Relaxed structures: amorphous B70Al30 oxynitride with 32% N

A learned potential made each cell by melting and quenching, and DFT then relaxed it at 0 K.

A cell of the glass, with its volume free (Al13B31N18O39), relaxed in r2SCAN+rVV10:
101
Lattice="10.2394 0 0 0 10.2394 0 0 0 10.2394" pbc="T T T"
B 0.018 9.28 0.133
B 3.691 9.794 0.178
B 5.998 2.61 0.392
O 4.771 8.941 0.4
B 6.539 6.32 0.726
O 6.8 7.681 0.652
B 1.674 0.868 0.938
B 0.327 3.005 1.064
Al 0.57 5.86 1.068
N 2.897 0.084 1.29
O 9.574 9.212 1.3
N 1.385 2.16 1.551
O 10.218 4.243 1.63
O 9.146 6.37 1.625
O 6.092 2.784 1.805
O 6.782 5.596 1.96
O 1.505 6.958 1.977
Al 5.675 8.556 1.966
O 7.326 0.864 2.086
B 7.325 2.229 2.261
Al 9.005 7.984 2.325
O 3.53 2.848 2.455
B 2.219 2.769 2.577
Al 8.608 4.914 2.645
B 3.359 10.125 2.698
O 5.119 7.074 2.813
B 5.699 5.847 2.913
N 8.231 3 3
O 4.515 9.44 2.981
B 7.774 0.086 3.107
N 7.371 8.889 3.051
B 1.419 7.529 3.186
Al 4.991 3.169 3.254
O 1.54 3.384 3.62
O 0.038 7.869 3.634
O 2.63 0.339 3.792
N 5.362 4.851 3.816
B 8.835 2.177 4.024
O 2.426 7.774 3.982
N 8.466 0.737 4.196
N 8.571 5.883 4.347
Al 4.142 7.912 4.483
B 7.155 8.555 4.464
O 5.383 2.127 4.599
B 0.915 3.061 4.75
N 9.766 2.823 4.971
B 4.581 5.131 5.047
O 6.027 8.083 5.038
B 2.848 10.181 5.152
Al 9.6 7.488 5.255
B 7.773 5.785 5.404
O 4.141 6.353 5.387
B 8.727 10.153 5.377
N 8.198 8.785 5.458
N 3.756 9.313 5.708
B 5.102 2.746 5.766
O 1.73 3.01 5.899
N 4.361 3.976 5.913
N 1.785 0.567 6.068
O 0.667 8.685 6.051
B 9.139 3.317 6.157
B 0.615 10.083 6.193
O 9.6 0.372 6.34
O 7.914 2.786 6.503
B 2.03 1.85 6.602
N 7.224 6.05 6.609
O 9.566 4.398 6.84
Al 6.656 7.889 6.768
O 5.697 2.265 6.988
N 10.208 6.763 6.984
B 1.122 7.727 7.017
Al 2.967 3.985 7.083
B 6.786 3.034 7.202
B 0.294 5.328 7.162
Al 3.654 8.851 7.465
N 1.542 4.971 7.617
O 2.244 7.8 7.686
N 2.805 2.17 7.76
B 7.536 5.352 7.86
O 5.247 8.183 7.881
O 6.669 4.173 8.057
O 7.634 8.258 8.236
B 3.193 1.105 8.48
Al 9.098 7.358 8.503
O 3.573 4.915 8.618
B 2.186 5.281 8.83
O 8.337 5.772 8.832
N 3.477 10.15 8.986
Al 5.136 4.464 9.136
O 8.8 0.758 9.19
Al 6.21 8.674 9.347
O 6.522 0.135 9.478
O 10.208 8.252 9.474
B 7.503 1.016 9.556
B 9.906 1.284 9.82
O 4.916 2.974 9.973
O 1.617 5.566 9.992
O 5.842 5.738 10.012
O 7.208 2.278 10.087
N 0.708 0.375 10.2
O 9.886 2.614 10.183

A cell of the glass, with its volume free (Al13B31N18O39), relaxed in r2SCAN+rVV10:
101
Lattice="10.3593 0 0 0 10.3593 0 0 0 10.3593" pbc="T T T"
B 7.664 0.587 0.112
O 8.017 1.804 0.123
B 10.29 6.935 0.094
N 7.531 9.63 0.09
Al 9.651 2.401 0.535
B 4.73 2.615 0.597
B 4.947 4.959 0.633
N 4.46 1.22 0.919
O 9.49 4.105 0.865
Al 6.574 8.207 0.855
Al 0.73 0.497 1.225
O 4.91 3.737 1.339
O 4.877 8.59 1.348
N 2.868 7.083 1.374
B 4.34 7.368 1.421
N 5.177 6.15 1.465
O 0.115 6.674 1.68
O 10.038 9.464 1.718
O 2.124 9.922 1.684
Al 1.185 8.249 1.772
N 2.132 4.63 1.868
Al 0.257 4.955 2.058
N 10.1 1.705 2.234
B 2.765 5.878 2.242
Al 3.426 0.589 2.302
B 2.557 3.427 2.323
B 6.247 6.19 2.451
N 6.986 7.415 2.565
B 9.068 9.48 2.693
N 2.513 2.205 2.85
B 8.856 1.517 2.944
N 8.18 0.242 2.973
O 6.615 5.052 3.137
O 3.263 6.088 3.478
O 5.765 0.08 3.645
N 10.26 4.122 3.643
O 1.131 8.297 3.595
N 9.032 8.361 3.608
Al 0.793 2.468 3.666
O 8.317 2.545 3.711
B 7.777 7.629 3.722
B 7.112 0.146 3.989
B 8.973 3.751 4.03
O 3.514 9.925 3.987
B 10.251 7.883 4.13
B 6.749 4.712 4.434
B 4.845 9.756 4.412
B 3.09 6.08 4.845
O 8.098 4.514 4.907
Al 2.322 8.825 4.873
O 7.426 7.144 4.984
O 0.6 1.591 5.142
O 7.38 0.081 5.302
O 5.705 4.521 5.254
O 10.292 7.101 5.276
O 2.97 7.309 5.427
O 5.17 8.93 5.42
O 3.063 4.907 5.507
O 1.023 9.082 6.048
B 8.393 10.024 6.122
B 7.853 7.496 6.237
B 0.526 7.831 6.279
B 0.127 1.266 6.36
O 9.34 0.515 6.533
B 5.708 4.063 6.59
B 4.56 8.457 6.589
O 8.329 8.726 6.619
Al 8.306 4.705 6.777
B 3.25 4.658 6.869
O 3.504 9.314 7.019
O 9.943 4.529 7.094
O 6.894 3.798 7.19
O 7.877 6.488 7.216
N 4.472 4.015 7.315
O 5.055 7.421 7.251
O 0.743 1.676 7.536
O 0.583 7.339 7.559
O 2.338 5.042 7.777
Al 0.693 5.481 7.988
B 3.197 9.991 8.167
O 1.827 10.176 8.527
B 0.989 1.126 8.747
Al 0.684 8.758 8.678
B 4.621 3.845 8.79
O 4.15 0.179 8.931
Al 4.801 6.766 8.861
O 9.592 9.651 9.049
Al 7.809 6.609 9.067
O 3.344 7.596 9.35
O 8.116 4.924 9.449
N 4.64 2.598 9.503
N 4.771 5.048 9.583
O 6.315 7.348 9.615
N 0.124 5.643 9.705
B 4.36 1.2 9.811
B 8.746 8.962 9.861
N 0.653 1.502 10.048
B 9.334 4.889 10.028
N 8.918 7.573 10.153
N 1.109 7.93 10.233
B 2.454 7.423 10.327

A cell of the glass, with its volume free (Al14B31N19O39), relaxed in r2SCAN+rVV10:
103
Lattice="10.3879 0 0 0 10.3879 0 0 0 10.3879" pbc="T T T"
O 0.999 0.415 0.326
N 2.026 3.833 0.253
Al 4.971 10.122 0.257
O 6.742 0.049 0.407
O 3.323 0.598 0.442
O 5.127 4.66 0.38
O 9.676 2.562 0.48
N 6.094 7.252 0.507
B 7.536 7.445 0.471
O 1.043 7.866 0.679
Al 0.282 4.021 0.835
O 9.22 0.284 0.95
B 4.846 3.563 1.217
B 9.094 1.623 1.311
N 5.403 2.312 1.28
O 9.264 5.255 1.315
O 8.19 8.117 1.428
B 2.413 3.666 1.595
B 5.618 6.582 1.723
Al 7.755 9.775 1.663
Al 3.866 1.437 2.024
O 4.255 6.786 1.975
B 1.087 7.546 1.975
O 4.746 10.167 2.144
N 3.689 3.629 2.173
O 8.264 1.821 2.328
O 1.247 3.34 2.395
O 1.936 6.535 2.441
O 6.502 5.904 2.507
Al 8.186 5.585 2.745
B 3.236 6.269 2.743
O 0.287 8.18 2.923
B 1.293 2.068 3.242
N 2.483 1.291 3.296
N 6.916 9.793 3.263
B 5.52 10.036 3.311
B 3.986 4.048 3.574
O 8.544 4.06 3.654
B 9.56 7.891 3.669
O 0.115 1.817 3.834
O 9.037 6.639 3.796
Al 8.842 2.262 3.925
N 3.561 5.358 3.861
O 8.925 8.941 4.332
B 7.583 9.305 4.417
O 4.595 3.253 4.478
Al 3.002 0.132 4.58
N 4.82 10.2 4.563
B 8.805 4.48 4.979
O 2.873 7.212 4.995
B 3.513 5.986 5.148
O 10.041 4.434 5.432
N 8.161 2.061 5.663
N 6.869 9.259 5.685
B 5.555 9.829 5.72
N 7.567 4.532 5.806
O 2.449 9.419 5.799
B 2.93 8.13 5.995
B 7.284 3.162 6.091
O 6.963 6.933 6.084
Al 4.585 3.715 6.154
O 1.555 2.293 6.323
N 4.069 5.452 6.397
B 7.514 5.778 6.548
B 7.336 8.195 6.56
Al 0.384 3.526 6.677
O 6.098 2.851 6.801
B 8.758 1.524 6.896
O 3.787 2.244 6.931
O 4.994 10.164 7.012
N 3.6 7.736 7.19
B 2.447 2.268 7.319
O 8.532 0.32 7.462
B 4.112 6.446 7.48
Al 5.239 1.446 7.567
O 9.542 2.52 7.632
O 1.131 4.705 7.678
O 8.2 5.829 7.722
N 8.115 8.297 7.786
Al 3.791 9.222 8.119
B 8.836 9.535 8.209
B 0.49 5.519 8.536
O 0.632 6.856 8.53
B 8.284 7.002 8.46
O 2.126 2.416 8.652
O 3.833 4.006 8.927
N 4.749 6.265 8.879
N 2.307 9.597 9.049
O 5.22 1.061 9.212
Al 9.066 3.189 9.217
N 9.826 9.518 9.226
O 7.449 2.776 9.404
B 2.664 3.451 9.416
Al 0.956 8.332 9.375
N 9.972 4.812 9.536
B 4.602 4.982 9.55
O 4.869 8.709 9.49
B 5.22 7.369 9.73
N 8.376 6.762 9.874
B 2.224 0.094 10.133
Al 6.432 1.772 10.309
B 10.181 10.318 10.316
B 9.147 5.69 10.351

A cell of the glass, with its volume free (Al13B31N18O39), relaxed in r2SCAN+rVV10:
101
Lattice="10.6115 0 0 0 10.6115 0 0 0 10.6115" pbc="T T T"
N 0.172 5.619 0.096
B 0.619 6.98 0.139
O 3.357 1.864 0.202
Al 3.594 0.142 0.333
B 7.112 1.405 0.436
Al 1.228 4.124 0.431
N 10.341 8.097 0.641
O 7.958 2.48 0.748
O 0.021 2.783 0.665
Al 0.736 9.667 0.863
O 10.27 0.452 1.053
B 7.818 9.691 1.116
N 7.043 0.291 1.393
B 0.159 1.739 1.639
O 2.166 3.945 1.845
B 9.425 7.943 1.834
O 3.374 10.425 2.234
N 1.524 1.578 2.281
B 2.475 2.723 2.346
N 8.647 9.167 2.261
O 9.355 6.802 2.488
B 2.036 0.27 2.556
Al 8.029 2.675 2.556
B 6.471 0.432 2.718
O 1.007 9.891 2.72
O 9.586 1.823 2.793
Al 9.859 0.017 2.862
O 3.617 2.448 3.006
O 7.538 4.223 3.06
O 6.454 1.785 3.167
N 6.103 9.958 3.56
Al 4.275 9.591 3.678
Al 4.955 2.509 3.994
O 3.926 7.924 4.033
Al 7.749 9.277 4.023
B 6.705 4.571 4.097
Al 9.565 6.464 4.154
O 5.471 4.088 4.295
O 9.195 10.39 4.54
O 0.453 7.166 4.703
O 1.317 4.454 4.841
O 3.28 10.505 4.769
O 8.29 7.757 4.884
N 9.566 4.855 4.952
O 7.213 5.362 5.122
B 3.58 7.324 5.179
B 3.047 1.022 5.408
B 2.493 4.745 5.41
N 3.337 5.908 5.415
O 4.225 1.885 5.595
B 0.152 4.469 5.627
B 8.359 4.758 5.661
B 10.022 10.392 5.713
O 1.777 1.372 5.797
B 0.488 7.876 5.807
N 0.193 9.271 6.021
B 7.836 7.983 6.175
O 7.223 9.224 6.288
O 3.534 8.063 6.386
N 10.105 0.802 6.747
N 2.971 4.095 6.714
B 3.489 5.462 6.778
B 0.848 1.341 6.859
Al 4.395 2.944 7.046
N 0.145 4.218 7.047
N 8.261 4.221 6.979
O 8.097 7.219 7.241
O 0.566 7.489 7.207
O 5.879 3.726 7.268
B 0.085 8.811 7.398
B 6.444 9.621 7.399
B 6.942 4.434 7.582
B 9.492 4.146 7.712
B 3.561 7.544 7.66
O 6.477 0.275 7.888
Al 1.614 3.549 7.908
O 3.716 6.193 7.882
O 1.25 1.852 8.039
O 5.682 8.683 7.997
B 9.743 0.318 8.143
B 7.92 6.403 8.319
N 9.974 9.47 8.429
O 6.906 5.536 8.465
O 3.945 2.282 8.564
N 3.488 8.403 8.814
B 4.685 9.136 8.917
O 9.275 1.146 9.091
B 5.933 0.467 9.183
N 9.436 4.132 9.192
O 8.93 6.609 9.319
O 2.255 3.654 9.613
B 3.238 2.561 9.676
Al 9.238 8.432 9.732
B 9.731 5.372 9.81
B 2.465 8.477 9.828
N 4.957 10.242 9.77
O 6.524 1.515 9.856
Al 9.314 2.553 10.071
O 1.763 7.282 10.091
O 7.865 9.145 10.498
N 2.213 9.663 10.53

A cell of the glass, with its volume free (Al13B31N18O39), relaxed in r2SCAN+rVV10:
101
Lattice="10.5514 0 0 0 10.5514 0 0 0 10.5514" pbc="T T T"
O 8.992 1.134 0.082
O 5.245 8.126 0.22
N 9.727 5.4 0.327
N 8.179 7.35 0.331
N 3.216 2.909 0.419
N 0.612 3.244 0.606
B 5.936 9.182 0.614
B 3.021 9.663 0.611
B 8.498 5.975 0.838
B 10.224 4.279 1.066
B 9.453 0.258 1.165
B 8.621 8.232 1.377
N 8.688 9.65 1.455
O 7.668 5.21 1.619
O 7.052 1.452 1.774
O 10.436 0.751 1.94
O 3.096 9.573 1.878
O 5.963 9.537 1.993
Al 3.484 3.133 2.22
Al 0.225 2.413 2.309
N 9.554 3.808 2.276
B 8.181 4.188 2.431
O 5.017 2.389 2.546
B 6.341 2.452 2.53
O 8.95 7.398 2.482
Al 7.431 10.416 2.586
Al 4.476 9.129 2.899
O 3.434 4.729 2.953
N 1.946 2.502 3.165
N 7.189 3.43 3.229
O 4.73 7.472 3.227
B 8.75 7.165 3.786
B 2.864 5.144 4.065
B 1.56 1.496 4.231
O 8.088 6.031 4.195
O 7.8 10.536 4.196
B 1.333 3.31 4.298
B 4.599 6.942 4.413
O 4.427 10.026 4.358
O 2.259 0.412 4.623
B 6.977 3.359 4.625
O 1.723 4.57 4.671
O 9.149 8.041 4.731
B 3.652 0.454 4.835
N 0.475 2.253 4.843
O 3.433 6.207 4.798
O 6.24 2.285 5.064
B 7.784 5.549 5.421
B 10.241 8.421 5.442
O 5.374 7.068 5.549
O 0.813 7.622 5.505
O 4.099 1.507 5.579
O 7.398 4.273 5.594
Al 8.331 10.279 5.772
B 5.275 2.083 5.99
N 10.065 9.621 6.174
O 8.758 1.367 6.532
Al 10.5 2.208 6.641
O 9.83 5.526 6.591
O 7.711 6.409 6.601
B 1.587 7.746 6.644
O 4.254 4.532 6.654
Al 4.006 6.228 6.682
O 7.02 9.429 6.684
B 0.664 9.954 6.914
Al 6.435 7.698 6.959
O 1.049 3.418 7.135
Al 0.903 5.099 7.182
N 2.222 6.574 7.216
O 1.63 9.006 7.241
O 0.837 0.717 7.407
N 5.357 2.527 7.374
B 8.927 6.136 7.364
B 4.477 3.65 7.642
B 8.359 1.7 7.811
O 4.989 7.119 7.919
O 3.136 0.776 8.07
O 4.85 9.665 8.333
B 1.86 1.148 8.379
O 9.32 2.538 8.364
Al 6.641 9.886 8.449
N 7.227 1.158 8.505
B 6.004 2.067 8.538
O 7.271 8.156 8.667
B 2.001 6.442 8.786
N 8.996 6.45 8.75
B 3.7 10.309 8.759
O 3.951 3.803 8.895
N 0.825 5.675 8.958
Al 4.255 7.972 9.337
B 8.107 7.369 9.435
N 1.384 1.789 9.496
B 10.127 5.843 9.558
O 2.87 6.962 9.638
Al 10.216 2.208 9.864
N 5.598 2.326 9.895
N 3.087 9.654 9.865
B 4.285 2.989 9.985
O 6.525 10.097 10.313
Al 7.043 1.271 10.502
B 1.877 2.734 10.5

A cell of the glass, with its volume free (Al14B31N19O39), relaxed in r2SCAN+rVV10:
103
Lattice="10.2625 0 0 0 10.2625 0 0 0 10.2625" pbc="T T T"
N 5.947 6.007 0.037
O 1.831 10.184 0.185
Al 5.285 2.545 0.818
B 0.391 4.639 0.947
O 8.367 9.98 0.855
O 4.488 0.861 1.032
O 8.389 7.579 1.02
Al 0.949 1.366 1.056
O 9.352 4.421 1.24
B 5.132 5.426 1.152
O 4.836 4.138 1.407
N 4.953 8.675 1.388
O 6.823 2.278 1.535
B 8.697 8.804 1.536
B 5.192 10.095 1.718
O 1.202 5.415 1.793
O 4.303 6.301 2.01
O 1.678 2.643 2.127
B 4.849 7.65 2.34
O 0.066 0.775 2.444
B 6.931 1.391 2.538
Al 8.482 5.253 2.455
O 6.145 0.243 2.627
O 6.93 6.028 2.567
N 9.294 8.88 2.835
B 0.812 6.171 2.875
B 2.554 2.622 3.075
O 9.702 6.412 3.103
B 9.839 10.145 3.302
Al 3.328 5.624 3.505
B 6.782 7.028 3.478
O 3.223 1.525 3.595
O 7.804 1.657 3.586
N 5.417 7.617 3.669
O 2.808 3.867 3.831
O 8.317 4.059 3.813
N 1.808 6.656 3.75
B 9.202 7.717 3.763
B 8.633 2.658 3.954
O 2.092 9.081 3.954
N 7.831 7.435 4.372
B 1.455 7.893 4.497
N 9.862 0.082 4.815
O 9.685 2.492 4.768
O 10.221 7.949 4.849
B 3.171 1.272 4.95
B 5.105 7.104 4.97
O 6.443 4.468 5.135
B 7.777 4.537 5.113
B 2.758 9.243 5.141
B 2.254 3.605 5.178
N 4.15 6.015 5.259
N 3.615 0.013 5.543
B 9.857 1.335 5.524
B 7.29 7.944 5.596
B 9.973 9.175 5.595
N 2.534 2.306 5.754
N 1.665 4.643 5.853
O 5.993 7.47 5.974
N 2.173 8.118 5.995
O 8.568 4.872 6.132
Al 2.457 6.296 6.102
Al 5.304 4.921 6.339
O 7.904 8.798 6.433
O 9.935 1.502 6.87
O 0.112 9.11 6.888
O 5 3.294 7.109
B 2.372 2.211 7.201
B 1.335 8.605 7.168
Al 4.282 0.106 7.25
O 6.044 0.529 7.274
B 1.713 4.552 7.296
Al 8.044 4.846 7.795
O 6.274 5.411 7.85
O 2.987 1.187 7.874
N 2.082 5.807 7.854
Al 7.227 9.506 7.879
Al 6.273 2.147 7.961
N 1.801 3.28 7.984
O 7.841 3.027 8.098
Al 9.185 1.829 8.374
B 4.535 3.497 8.478
N 1.826 8.747 8.474
B 3.229 5.94 8.673
O 8.162 0.422 8.788
B 3.211 8.465 8.768
N 4.184 4.833 8.873
N 4.205 9.542 8.916
O 8.666 5.887 8.959
N 3.766 7.207 9.045
O 6.767 8.261 9.046
B 5.496 5.467 9.053
N 5.03 2.434 9.287
B 1.72 3.249 9.433
B 1.097 9.42 9.526
O 10.018 9.339 9.57
Al 3.375 0.814 9.736
Al 5.145 8.141 9.841
Al 7.66 6.911 9.883
B 9.088 0.086 9.987
O 9.861 1.466 10.007
O 0.933 4.169 10.049
O 2.29 2.23 10.13
